Relaxed surfaces of HfTiN2 (I41/amd)

Miller indices refer to the conventional cell with roughly a = 4.4 Å, c = 8.8 Å. A slab's termination, or an adsorbate's site, needn't be the most stable one. Unless it was free, the lattice is the bulk crystal's, which may come from another functional.

A (001) slab (6 Hf, 12 N and 6 Ti atoms), relaxed in r2SCAN:
24
Lattice="4.4068 0 0 0 4.4068 0 0 0 26.0038" pbc="T T F"
N 2.203 0 7.471
N 0 2.203 7.464
Hf 0 0 7.572
Ti 2.203 2.203 7.698
N 0 0 9.669
Ti 2.203 0 9.735
Hf 0 2.203 9.733
N 2.203 2.203 9.7
Ti 0 0 11.865
N 2.203 0 11.911
Hf 2.203 2.203 11.883
N 0 2.203 11.958
N 0 0 14.046
Hf 2.203 0 14.121
Ti 0 2.203 14.139
N 2.203 2.203 14.093
Hf 0 0 16.271
N 2.203 0 16.303
N 0 2.203 16.335
Ti 2.203 2.203 16.269
Ti 2.203 0 18.306
Hf 0 2.203 18.431
N 0 0 18.54
N 2.203 2.203 18.533

A (100) slab (10 Hf, 20 N and 10 Ti atoms), relaxed in r2SCAN:
40
Lattice="4.4068 0 0 0 8.7792 0 0 0 23.8135" pbc="T T F"
N 0 2.206 7.433
N 2.203 8.768 7.433
N 2.203 4.42 7.467
N 0 6.554 7.467
Hf 2.203 2.241 7.57
Hf 0 8.734 7.57
Ti 0 4.45 7.684
Ti 2.203 6.524 7.684
N 0 0.021 9.676
Ti 2.203 0.003 9.689
Ti 0 2.192 9.689
N 2.203 2.174 9.676
N 0 4.366 9.747
Hf 2.203 4.389 9.723
Hf 0 6.585 9.723
N 2.203 6.608 9.747
Hf 0 0.002 11.907
N 0 2.204 11.907
Hf 2.203 2.192 11.907
Ti 0 4.392 11.907
N 2.203 4.4 11.907
N 0 6.575 11.907
Ti 2.203 6.582 11.907
N 2.203 8.77 11.907
N 0 0.021 14.138
Ti 2.203 0.003 14.124
Ti 0 2.192 14.124
N 2.203 2.174 14.138
N 0 4.366 14.066
Hf 2.203 4.389 14.091
Hf 0 6.585 14.091
N 2.203 6.608 14.066
Ti 0 4.45 16.13
Ti 2.203 6.524 16.13
Hf 2.203 2.241 16.244
Hf 0 8.734 16.244
N 2.203 4.42 16.347
N 0 6.554 16.347
N 0 2.206 16.381
N 2.203 8.768 16.381
